Relaxed structures: amorphous SiO2/HfO2 with an oxide layer of 50% Ac and 50% Nb

Each slab has the added oxide between SiO2 below and HfO2 above. Learned potentials melted, quenched and relaxed it. DFT then relaxed only its middle, for up to 12 steps.

A slab (Ac4Hf24Nb4O112Si24), relaxed in r2SCAN:
168
Lattice="10.5 0 0 0 10.5 0 0 0 30" pbc="T T F"
O 7.79 6.24 5.289
O 4.939 6.402 5.341
O 10.41 6.859 5.279
O 6.233 4.165 5.514
O 9.533 4.225 5.62
O 2.525 7.428 5.664
O 0.733 9.463 5.651
O 2.498 0.951 5.829
Si 6.339 5.727 5.845
O 10.414 1.648 5.936
O 7.831 2.153 5.911
Si 9.263 5.832 5.872
Si 0.988 7.881 6
O 5.089 1.95 6.073
Si 1.001 0.464 6.277
Si 9.294 2.764 6.345
Si 6.422 2.822 6.382
Si 3.802 6.824 6.456
Si 3.625 1.691 6.741
O 2.949 3.075 7.228
O 4.55 7.909 7.421
O 3.467 5.588 7.49
O 6.349 5.993 7.451
O 9.305 6.053 7.496
O 0.857 7.606 7.602
O 1.061 4.887 7.839
O 0.977 0.293 7.883
O 7.126 8.416 7.926
O 3.947 0.714 7.974
O 9.174 3.035 7.969
O 6.599 3.22 7.969
Si 2.572 4.368 8.102
Si 0.24 6.236 8.232
Si 5.906 7.375 8.156
O 9.079 9.995 8.615
O 6.504 0.295 8.719
Si 7.905 3.385 8.946
Si 7.565 9.588 8.945
Si 0.059 10.431 9.14
Si 4.959 0.452 9.185
O 2.679 3.942 9.678
O 8.08 4.811 9.739
O 5.602 7.186 9.749
O 0.32 6.421 9.807
O 4.647 9.554 9.949
O 10.363 1.232 10.062
O 0.819 9.323 10.05
O 4.734 1.64 10.244
O 7.719 2.322 10.156
O 7.24 9.123 10.493
Si 5.704 8.527 10.652
Si 2.343 3.74 11.276
Si 8.158 5.282 11.33
Si 0.513 6.174 11.391
Si 0.035 1.486 11.646
Si 1.113 9.143 11.639
O 1.17 2.658 11.695
O 1.815 5.234 11.735
Si 4.698 1.859 11.845
Si 7.663 2.493 11.77
O 9.72 5.341 11.835
O 7.446 6.63 11.759
O 3.711 3.168 12.006
O 0.476 7.687 12.049
O 2.671 9.015 12.018
O 7.571 4.037 12.191
O 5.293 8.606 12.226
O 0.468 0.02 12.313
O 9.069 1.825 12.283
O 6.262 1.888 12.337
O 4.121 0.566 12.637
Si 3.978 9.467 12.848
Ac 7.601 7.919 13.737
O 4.057 9.016 14.385
O 2.012 7.023 14.531
O 9.435 6.632 14.749
O 9.081 9.562 14.82
O 1.637 9.938 14.798
O 10.311 1.928 14.876
Nb 0.002 0.186 15.283
Nb 0.599 6.317 15.516
Nb 2.691 8.556 15.741
O 7.414 3.38 16.022
O 1.212 4.658 16.058
O 6.82 8.054 16.081
O 4.347 3.397 16.36
O 0.96 7.915 16.584
O 3.796 7.17 16.665
Ac 9.648 3.186 16.861
O 10.258 0.232 17.145
Nb 5.955 3.299 17.114
Ac 9.004 8.299 17.178
O 3.019 9.771 17.155
O 6.093 5.421 17.42
O 9.82 5.935 17.39
Hf 5.599 7.407 17.486
O 6.233 1.482 17.774
Ac 3.038 4.986 17.979
O 7.418 7.275 18.837
O 8.965 1.892 18.926
O 0.869 3.85 18.887
O 5.03 9.079 18.888
O 5.209 3.782 19.049
Hf 2.918 10.292 19.098
O 8.281 4.429 19.213
O 1.104 9.256 19.205
O 8.249 9.753 19.17
Hf 6.333 0.224 19.316
Hf 10.182 5.503 19.31
O 1.443 6.444 19.258
O 4.727 6.491 19.261
O 1.578 1.277 19.48
Hf 10.136 0.294 19.578
Hf 6.521 5.468 19.582
O 4.385 1.066 19.795
O 9.78 7.044 20.539
Hf 8.407 2.88 20.629
O 6.749 1.66 20.665
Hf 4.926 2.757 20.746
Hf 1.175 2.899 20.668
Hf 1.33 7.878 20.709
Hf 8.087 8.235 20.702
Hf 4.684 7.888 20.779
O 3.057 3.633 20.957
O 3.056 9.408 20.957
O 10.063 1.658 21.115
O 10.092 4.251 21.13
O 6.53 6.857 21.122
O 6.433 9.477 21.139
O 6.529 4.137 21.198
O 3.024 6.936 21.238
O 9.905 9.493 21.181
O 1.269 3.044 22.82
O 4.767 3.043 22.819
O 8.268 3.043 22.821
O 1.266 8.293 22.821
O 4.769 8.294 22.823
O 8.268 8.294 22.823
O 1.269 0.319 23.015
O 4.771 0.318 23.015
O 8.268 0.318 23.02
O 1.272 5.569 23.013
O 4.768 5.568 23.016
O 8.269 5.567 23.019
Hf 3.019 4.454 23.304
Hf 6.517 4.455 23.304
Hf 10.02 4.455 23.304
Hf 3.019 9.706 23.305
Hf 6.519 9.704 23.309
Hf 10.019 9.704 23.307
Hf 1.27 1.791 24.403
Hf 4.77 1.789 24.403
Hf 8.269 1.79 24.404
Hf 1.27 7.039 24.403
Hf 4.768 7.039 24.405
Hf 8.27 7.039 24.405
O 3.02 0.642 24.829
O 6.518 0.642 24.834
O 10.02 0.642 24.83
O 3.019 3.083 24.776
O 6.515 3.081 24.775
O 10.02 3.081 24.774
O 3.02 5.892 24.832
O 6.517 5.893 24.829
O 10.022 5.889 24.829
O 3.015 8.333 24.775
O 6.518 8.332 24.78
O 10.019 8.329 24.777

A slab (Ac4Hf24Nb4O112Si24), relaxed in r2SCAN:
168
Lattice="10.5 0 0 0 10.5 0 0 0 30" pbc="T T F"
O 7.074 5.351 5.405
O 8.519 3.264 5.476
O 4.987 6.878 5.565
O 9.658 9.838 5.596
O 0.181 1.954 5.744
O 5.812 2.971 5.843
O 0.359 4.674 5.756
O 2.232 6.563 5.835
O 10.15 7.222 5.767
O 7.643 7.976 5.845
O 3.707 4.437 5.879
Si 7.146 3.866 6.073
Si 6.57 6.749 6.055
Si 9.993 3.36 6.167
Si 3.713 6.039 6.227
Si 0.732 6.16 6.336
Si 9.18 8.419 6.272
Si 0.029 0.477 6.396
O 3.584 1.677 6.488
Si 4.358 3.107 6.577
O 1.559 10.446 6.604
Si 2.772 0.63 7.446
O 6.54 6.491 7.643
O 7.267 3.893 7.698
O 9.779 0.637 7.84
O 9.819 3.483 7.778
O 3.912 6.239 7.831
O 9.44 8.628 7.891
O 0.684 6.24 7.966
O 3.672 9.899 8.048
O 4.418 3.445 8.147
O 2.139 1.494 8.674
Si 8.556 4.02 8.653
Si 5.299 6.483 8.655
Si 9.726 9.904 8.916
O 8.817 5.601 8.976
O 5.301 8.011 9.189
Si 10.338 6.03 9.307
Si 4.602 9.442 9.303
O 0.709 10.123 9.61
O 5.686 0.109 9.714
Si 4.551 3.923 9.711
O 5.474 5.282 9.72
O 8.157 3.173 9.94
Si 1.377 1.03 10.034
O 10.422 7.373 10.134
O 0.34 4.757 10.169
O 8.952 9.513 10.311
O 5.164 2.614 10.439
O 0.389 2.194 10.53
O 3.283 4.389 10.642
O 3.612 9.253 10.559
Si 5.75 1.192 10.935
Si 9.619 8.266 11.23
O 2.311 0.833 11.348
Si 0.241 3.608 11.291
Si 7.829 3.044 11.527
O 7.201 1.512 11.597
Si 3.408 10.248 11.792
O 2.267 6.596 11.925
O 8.535 7.447 12.026
O 4.759 0.603 12.122
O 9.326 3.49 12.12
Si 2.711 4.986 12.076
O 0.419 8.621 12.222
O 6.823 4.007 12.3
O 1.338 4.101 12.365
Si 1.76 7.906 12.772
O 2.886 9.21 12.946
O 3.56 4.76 13.407
Ac 8.142 5.702 13.564
O 1.814 7.543 14.338
Ac 5.409 3.14 14.435
O 5.139 9.454 14.58
O 8.106 2.866 14.656
O 6.13 5.484 14.959
O 0.747 2.927 15.09
Hf 3.336 8.924 15.17
O 8.655 7.432 15.293
O 3.222 2.496 15.64
O 9.687 4.914 15.635
Ac 2.044 5.254 15.58
O 5.952 1.258 15.692
O 1.923 10.353 15.674
Nb 9.361 2.881 15.934
Si 5.729 10.217 15.927
O 3.876 7.242 16.046
Nb 1.719 1.699 16.254
O 10.209 1.225 16.522
Hf 5.518 6.251 16.639
O 6.968 9.434 16.637
Nb 9.233 6.509 16.695
O 4.313 9.897 16.835
O 4.229 4.731 16.905
O 0.55 6.975 16.852
O 7.488 5.71 17.272
O 8.402 3.196 17.534
O 1.185 3.605 17.489
Ac 0.416 9.392 17.703
O 2.095 0.961 18.241
O 8.896 7.866 18.231
O 5.596 8.158 18.52
Hf 7.412 9.351 18.589
O 8.997 0.097 18.709
O 2.221 5.722 18.75
O 2.462 8.54 18.656
O 5.898 0.271 18.82
O 9.523 5.286 18.83
O 5.654 5.681 18.773
Hf 7.375 4.332 18.878
Hf 3.971 4.517 18.942
Hf 4.144 9.565 18.873
O 5.498 3.184 19.148
Nb 0.734 4.369 19.127
O 0.181 2.743 19.939
O 2.593 3.378 19.861
O 7.745 2.719 20.144
O 0.386 8.026 20.149
Hf 2.063 1.501 20.168
Hf 9.238 6.93 20.195
Hf 2.228 7.185 20.23
Hf 9.212 1.309 20.25
Hf 5.973 1.585 20.269
Hf 5.73 7.037 20.298
O 7.511 8.092 20.332
O 3.932 0.589 20.508
O 7.51 5.524 20.629
O 4.067 8.242 20.562
O 0.508 0.323 20.733
O 4.027 5.635 20.705
O 7.492 0.274 20.808
O 0.615 5.558 20.771
O 2.252 1.508 22.376
O 5.757 1.504 22.376
O 9.254 1.507 22.379
O 2.251 6.758 22.378
O 5.756 6.755 22.373
O 9.257 6.756 22.373
O 2.255 4.229 22.572
O 5.755 4.227 22.566
O 9.256 4.228 22.575
O 2.254 9.48 22.575
O 5.756 9.476 22.569
O 9.254 9.479 22.57
Hf 0.503 0.094 22.861
Hf 4.006 0.092 22.858
Hf 7.505 0.094 22.86
Hf 0.505 5.344 22.861
Hf 4.005 5.343 22.857
Hf 7.506 5.342 22.856
Hf 2.255 2.756 23.962
Hf 5.755 2.757 23.959
Hf 9.254 2.756 23.965
Hf 2.254 8.007 23.963
Hf 5.755 8.005 23.959
Hf 9.254 8.005 23.959
O 0.504 1.462 24.336
O 4.004 1.46 24.33
O 7.505 1.461 24.335
O 0.503 6.711 24.336
O 4.007 6.709 24.331
O 7.506 6.711 24.329
O 0.505 3.904 24.389
O 4.006 3.902 24.384
O 7.501 3.904 24.386
O 0.502 9.154 24.387
O 4.006 9.151 24.385
O 7.504 9.153 24.386

A slab (Ac4Hf24Nb4O112Si24), relaxed in r2SCAN:
168
Lattice="10.5 0 0 0 10.5 0 0 0 30" pbc="T T F"
O 1.726 0.815 5.431
O 8.563 4.352 5.485
O 4.494 1.259 5.63
O 8.873 7.211 5.564
O 9.904 9.843 5.552
O 7.326 1.817 5.755
O 9.898 2.016 5.789
O 2.766 3.223 5.812
O 5.592 3.574 6.036
Si 0.227 0.651 6.093
Si 2.967 1.622 6.123
Si 8.208 5.837 6.141
O 6.58 5.995 6.093
Si 8.563 2.838 6.17
Si 5.797 2.002 6.298
O 1.761 5.754 6.317
Si 9.53 8.482 6.38
Si 2.728 4.519 6.766
Si 5.654 4.928 6.902
O 0.451 7.987 6.934
O 4.114 5.325 7.027
Si 1.43 6.865 7.468
O 8.553 8.902 7.593
O 0.432 0.506 7.709
O 2.876 1.287 7.718
O 8.64 5.703 7.712
O 8.455 3.114 7.784
O 5.712 1.647 7.869
O 2.737 7.598 8.098
O 2.188 3.916 8.181
O 6.353 4.644 8.348
Si 7.969 4.474 8.558
Si 1.719 0.686 8.693
O 0.811 6.047 8.72
O 6.681 10.021 9.011
Si 8.082 9.222 9.091
Si 6.159 1.04 9.293
O 4.652 8.658 9.329
O 2.167 9.753 9.292
Si 1.608 4.792 9.399
Si 3.057 8.431 9.418
O 7.302 7.954 9.912
O 7.34 1.914 9.989
O 9.241 9.8 10.047
O 1.504 1.505 10.067
O 0.487 3.905 10.089
O 8.398 4.599 10.079
O 2.88 5.166 10.317
O 4.969 0.955 10.408
Si 5.739 8.094 10.407
O 5.165 6.631 10.848
O 2.769 7.67 10.843
Si 9.71 4.247 10.99
Si 3.588 6.29 11.266
Si 7.815 2.177 11.533
Si 1.623 0.986 11.599
O 9.286 2.834 11.671
O 5.504 9.188 11.677
Si 9.346 10.026 11.664
Si 4.635 0.144 11.793
O 2.998 0.144 11.869
O 0.35 0.036 11.969
O 10.057 5.416 11.98
O 8.177 0.643 12.099
O 6.729 2.949 12.374
O 1.589 2.306 12.568
O 8.859 8.806 12.574
O 3.645 5.718 12.748
O 5.201 0.673 13.2
Ac 5.304 4.253 13.63
O 6.833 6.481 13.707
Ac 9.512 6.68 13.748
Ac 7.013 9.912 14.008
Si 1.488 2.608 14.155
O 2.999 2.481 14.729
O 8.693 4.246 14.72
O 0.39 1.536 14.806
O 0.825 3.988 14.753
O 10.048 9.14 15.038
O 7.925 1.514 15.234
Si 6.586 6.761 15.258
Nb 9.418 2.899 15.584
O 5.692 8.115 15.562
O 8.051 7.248 15.8
O 5.924 5.445 15.916
O 5.289 2.937 16.031
O 2.345 0.07 16.114
Nb 0.484 10.243 16.085
O 0.065 6.626 16.153
Hf 3.734 1.489 16.286
O 5.403 0.254 16.614
O 3.152 5.113 16.574
Hf 1.194 5.08 16.693
Hf 6.818 1.854 16.909
O 9.852 0.84 17.041
O 8.394 3.095 17.194
O 0.265 3.388 17.228
Hf 4.829 4.588 17.408
Nb 9.202 7.58 17.363
Nb 5.293 8.622 17.445
O 3.594 8.497 17.538
O 0.351 8.941 17.662
O 7.704 8.923 17.726
O 3.362 2.646 17.867
O 8.715 6.014 18.07
O 5.629 6.732 18.218
O 5.99 3.156 18.488
O 7.63 1.119 18.637
O 1.204 5.862 18.595
Hf 9.837 2.02 18.679
O 5.586 9.574 19.17
O 1.157 1.971 19.529
O 4.064 4.909 19.466
O 9.296 8.062 19.519
Hf 7.759 9.667 19.627
Hf 0.524 9.23 19.689
O 9.627 0.158 19.805
Hf 2.871 2.777 19.81
O 2.374 9.841 19.805
O 8.843 3.211 19.938
Hf 6.964 2.584 20.111
Hf 2.451 6.154 20.078
Hf 5.622 6.349 20.219
Ac 9.369 5.638 20.315
O 3.973 1.295 20.493
O 4.002 7.536 20.493
Hf 4.153 9.8 20.561
O 6.913 7.804 20.748
O 1.809 4.392 20.813
O 6.758 4.618 20.765
O 1.24 7.62 20.791
O 6.863 0.709 20.893
O 0.15 2.603 22.43
O 5.4 2.603 22.436
O 0.148 6.105 22.432
O 5.397 6.106 22.437
O 0.147 9.603 22.431
O 5.396 9.604 22.437
O 2.679 2.604 22.63
O 7.927 2.605 22.634
O 2.676 6.104 22.631
O 7.925 6.107 22.635
O 2.675 9.605 22.631
O 7.924 9.605 22.634
Hf 1.564 0.855 22.915
Hf 6.814 0.855 22.922
Hf 1.565 4.353 22.915
Hf 6.815 4.355 22.921
Hf 1.563 7.854 22.915
Hf 6.812 7.856 22.924
Hf 4.15 2.603 24.021
Hf 9.402 2.604 24.018
Hf 4.148 6.103 24.021
Hf 9.401 6.105 24.018
Hf 4.147 9.604 24.021
Hf 9.401 9.604 24.018
O 0.196 0.855 24.386
O 3.003 0.855 24.444
O 5.444 0.854 24.394
O 8.255 0.855 24.447
O 0.196 4.352 24.386
O 3.004 4.354 24.445
O 5.445 4.354 24.391
O 8.257 4.357 24.446
O 0.196 7.855 24.389
O 3.003 7.854 24.443
O 5.444 7.854 24.396
O 8.256 7.856 24.447

A slab (Ac4Hf24Nb4O112Si24), relaxed in r2SCAN:
168
Lattice="10.5 0 0 0 10.5 0 0 0 30" pbc="T T F"
O 0.976 9.902 5.347
O 9.453 1.031 5.355
O 2.692 1.472 5.367
O 3.424 9.337 5.54
O 3.265 4.152 5.59
O 4.354 6.725 5.613
O 9.105 8.671 5.554
O 8.498 3.562 5.737
Si 9.963 10.041 5.867
O 0.69 3.065 5.985
O 5.934 4.643 6.025
Si 2.359 10.477 5.962
Si 2.338 2.895 6.118
O 8.193 6.123 6.081
Si 9.647 2.476 6.15
Si 4.397 5.188 6.228
Si 4.208 8.184 6.36
Si 7.524 4.675 6.465
O 5.645 8.907 6.639
Si 8.807 7.499 6.687
O 9.979 10.101 7.489
O 2.252 0.192 7.594
O 10.143 7.243 7.55
O 9.347 2.107 7.713
O 2.799 2.696 7.674
O 3.351 7.867 7.713
O 7.481 0.161 7.841
O 3.961 5.355 7.796
O 7.769 8.031 7.794
Si 6.704 9.219 7.824
O 7.533 4.379 8.052
Si 9.003 0.622 8.27
Si 2.952 1.328 8.539
Si 3.072 6.487 8.549
O 1.5 6.109 8.682
O 4.458 0.77 8.803
Si 0.375 7.234 9.027
O 6.096 9.286 9.356
Si 7.734 4.402 9.631
O 1.977 1.57 9.815
O 9.02 0.524 9.872
O 9.303 4.065 9.863
O 1.01 8.507 9.9
Si 4.792 10.074 9.88
O 3.688 6.313 10.017
O 7.185 5.864 10.15
O 10.113 6.419 10.186
O 3.804 8.837 10.168
O 1.39 4.078 10.48
O 6.951 3.33 10.575
Si 10.459 4.896 10.617
Si 1.694 2.577 11.074
Si 3.901 7.476 11.073
O 4.826 0.295 11.331
Si 1.484 8.778 11.484
Si 6.776 6.376 11.625
O 5.277 7.11 11.826
O 2.196 10.217 11.85
Ac 7.889 0.355 12.027
O 3.018 2.238 11.972
O 2.586 7.653 11.998
O 0.437 2.361 12.121
Si 6.947 3.4 12.238
O 10.17 4.914 12.204
Si 3.491 0.698 12.261
O 7.715 7.417 12.352
O 0.18 8.489 12.439
O 6.649 4.997 12.594
O 8.501 3.004 12.719
O 6.186 2.157 12.812
Si 10.035 3.472 12.932
O 3.948 0.5 13.774
O 9.352 0.409 13.964
Si 0.151 7.998 13.999
O 6.662 9.804 13.988
O 0.878 6.564 14.288
O 10.431 3.821 14.453
Ac 6.784 7.264 14.592
O 9.245 8.032 14.828
O 1.034 9.162 14.787
Nb 5.258 10.351 15.075
O 4.821 8.57 15.237
Nb 10.233 0.011 15.478
Nb 0.256 5.308 15.638
O 0.614 1.634 15.762
O 3.912 5.984 15.848
O 3.33 2.955 16.027
O 9.066 5.665 16.193
O 3.579 0.102 16.351
Ac 2.782 8.294 16.539
O 6.176 0.302 16.691
Hf 2.283 1.449 16.839
O 9.058 9.82 16.759
Nb 3.728 4.541 16.894
O 1.432 4.563 16.912
O 0.58 7.026 16.923
O 7.121 7.549 17.017
Hf 9.184 7.808 17.119
O 1.15 10.193 17.253
O 5.47 4.045 17.381
O 4.97 8.671 18.519
Hf 5.953 10.484 18.65
O 4.753 1.731 18.737
O 3.311 5.231 18.717
O 2.028 1.53 18.877
O 8.644 6.729 18.882
O 10.238 8.572 18.907
Hf 6.506 7.277 18.957
O 2.357 8.61 19.031
Hf 6.135 3.226 19.097
O 7.447 1.579 19.19
Ac 0.925 5.907 19.158
Hf 1.02 10.14 19.231
O 6.663 5.198 19.36
O 7.371 9.138 19.486
O 9.743 3.78 19.822
O 9.818 0.197 20.376
Hf 3.419 1.769 20.399
Hf 8.958 2.04 20.428
O 4.931 6.979 20.418
Hf 3.749 8.662 20.426
Hf 8.429 5.286 20.493
Hf 9.03 8.373 20.484
O 4.789 10.435 20.477
O 4.838 3.426 20.592
Hf 3.909 5.253 20.645
O 2.223 10.448 20.949
O 7.5 3.413 21.003
O 2.335 3.491 20.962
O 9.986 6.673 20.968
O 2.426 6.781 20.974
O 7.419 7.053 21.024
O 3.389 1.693 22.601
O 8.639 1.692 22.602
O 3.388 5.186 22.599
O 8.638 5.189 22.603
O 3.387 8.691 22.596
O 8.636 8.69 22.601
O 0.861 1.695 22.797
O 6.11 1.687 22.79
O 0.859 5.19 22.795
O 6.11 5.184 22.795
O 0.859 8.691 22.797
O 6.109 8.686 22.793
Hf 1.978 3.443 23.085
Hf 7.228 3.437 23.083
Hf 1.973 6.94 23.08
Hf 7.224 6.936 23.084
Hf 1.975 10.443 23.083
Hf 7.226 10.438 23.083
Hf 4.643 1.686 24.184
Hf 9.891 1.692 24.188
Hf 4.639 5.184 24.184
Hf 9.891 5.189 24.188
Hf 4.637 8.686 24.181
Hf 9.887 8.689 24.187
O 0.539 3.443 24.613
O 3.347 3.441 24.56
O 5.789 3.433 24.609
O 8.597 3.44 24.56
O 0.535 6.939 24.609
O 3.343 6.941 24.552
O 5.784 6.934 24.608
O 8.593 6.943 24.559
O 0.536 10.442 24.608
O 3.345 10.438 24.556
O 5.787 10.436 24.606
O 8.594 10.44 24.559

A slab (Ac4Hf24Nb4O112Si24), relaxed in r2SCAN:
168
Lattice="10.5 0 0 0 10.5 0 0 0 30" pbc="T T F"
O 9.097 1.572 5.283
O 8.231 4.339 5.372
O 7.171 6.848 5.373
O 8.261 9.441 5.429
O 0.413 10.182 5.673
Si 9.341 0.075 5.934
O 5.529 4.785 6.044
O 3.192 10.084 6.024
Si 8.939 3.014 6.075
Si 7.1 5.345 6.054
Si 7.196 8.347 6.061
O 5.653 8.899 6.079
O 5.599 0.946 6.258
O 2.897 3.779 6.497
O 10.487 3.394 6.586
Si 4.717 10.113 6.644
Si 1.708 10.411 6.656
O 1.726 1.472 7.095
O 7.702 2.66 7.099
Si 4.393 4.19 7.102
Si 1.526 3.075 7.16
Si 6.295 1.896 7.396
O 9.164 0.213 7.552
O 7.541 5.536 7.613
O 7.702 8.119 7.591
O 5.116 2.912 7.798
O 1.435 9.415 7.913
O 4.138 5.215 8.335
O 4.487 10.1 8.253
O 6.744 0.899 8.587
Si 7.386 6.855 8.557
O 1.603 3.578 8.693
Si 8.28 0.438 8.873
O 5.848 6.997 9.056
Si 4.505 6.248 9.467
O 3.223 7.252 9.511
Si 1.453 9.776 9.531
O 8.909 1.687 9.676
O 8.414 6.612 9.76
O 8.126 9.701 9.927
Si 4.454 10.336 9.867
O 0.712 0.632 9.952
O 0.73 8.486 10.237
O 2.933 9.836 10.203
Si 1.543 3.772 10.289
O 4.585 1.367 10.379
O 1.415 5.358 10.623
Si 10.141 1.61 10.708
O 5.569 9.475 10.682
Nb 1.906 7.137 10.832
O 0.224 3.091 10.871
O 4.564 5.531 10.887
O 2.829 3.173 11.01
Si 7.124 9.396 11.199
Si 8.119 6.474 11.357
Si 4.019 2.267 11.618
O 7.031 5.291 11.64
O 7.401 7.892 11.727
O 5.156 3.329 12.135
Si 5.502 4.92 12.082
O 9.499 6.171 12.119
O 9.72 1.123 12.153
O 2.865 7.481 12.282
O 7.382 10.429 12.422
O 3.475 1.285 12.765
Si 8.742 0.464 13.257
O 5.079 5.806 13.38
O 1.512 10.084 13.547
Si 9.934 6.262 13.748
O 0.475 7.54 13.703
O 9.451 9.621 13.795
Hf 4.066 7.682 13.937
Si 2.836 0.434 14.046
O 7.063 4.43 14.322
Si 0.407 9.094 14.315
O 8.513 6.804 14.397
O 5.964 7.976 14.396
O 3.918 9.706 14.358
O 8.264 1.387 14.457
O 10.351 4.914 14.461
Nb 6.78 6.169 14.701
O 2.706 1.394 15.308
O 3.301 7.012 15.482
Ac 6.369 10.305 15.462
O 0.677 9.088 15.868
Ac 8.702 3.507 16.025
O 8.042 8.726 16.413
O 6.761 6.057 16.549
O 6.345 2.074 16.656
Ac 2.375 3.53 16.712
Ac 2.782 8.82 17.035
O 0.162 2.688 17.173
O 5.067 9.688 17.252
O 9.352 5.845 17.37
Nb 8.023 7.315 17.475
O 1.829 5.188 18.417
Nb 6.162 2.243 18.463
O 5.08 3.817 18.617
O 7.824 3.337 18.663
O 2.275 2.679 18.863
O 1.39 7.809 18.915
O 6.806 7.784 18.877
O 9.34 7.862 18.895
O 1.584 0.295 19.049
O 9.526 0.436 18.999
O 6.973 0.495 18.963
Hf 0.113 6.049 19.016
O 4.066 7.913 18.998
O 4.602 1.09 19.138
Hf 0.252 2.06 19.097
Hf 5.302 9.53 19.292
Hf 0.169 9.362 19.558
O 10.41 4.057 19.68
Hf 2.99 1.073 20.438
Hf 2.118 4.197 20.375
Hf 5.146 4.372 20.54
O 9.018 5.93 20.452
Hf 2.784 7.666 20.518
Hf 8.136 0.484 20.588
Hf 8.434 3.943 20.581
O 3.664 5.673 20.579
Hf 7.907 7.605 20.612
O 3.793 9.673 20.682
O 9.235 2.159 20.819
O 6.58 2.755 20.879
O 3.793 2.95 20.895
O 1.309 2.306 21.046
O 6.543 5.823 21.029
O 1.213 6.056 20.954
O 9.137 9.278 20.951
O 6.585 9.374 20.999
O 1.31 9.175 21.116
O 2.511 0.676 22.668
O 7.763 0.683 22.675
O 2.513 4.179 22.669
O 7.763 4.173 22.675
O 2.513 7.678 22.673
O 7.762 7.678 22.674
O 5.235 0.679 22.864
O 10.484 0.677 22.863
O 5.235 4.177 22.867
O 10.485 4.179 22.866
O 5.236 7.677 22.868
O 10.484 7.678 22.867
Hf 1.099 2.428 23.15
Hf 6.353 2.428 23.16
Hf 1.101 5.929 23.155
Hf 6.35 5.927 23.157
Hf 1.1 9.428 23.154
Hf 6.35 9.429 23.155
Hf 3.763 0.676 24.253
Hf 9.016 0.677 24.258
Hf 3.763 4.176 24.256
Hf 9.016 4.177 24.259
Hf 3.764 7.676 24.257
Hf 9.015 7.677 24.258
O 2.469 2.429 24.623
O 7.72 2.431 24.637
O 2.469 5.928 24.631
O 7.72 5.929 24.63
O 2.47 9.432 24.628
O 7.72 9.431 24.628
O 4.911 2.425 24.682
O 10.164 2.426 24.679
O 4.911 5.926 24.682
O 10.162 5.928 24.681
O 4.91 9.427 24.679
O 10.162 9.428 24.681
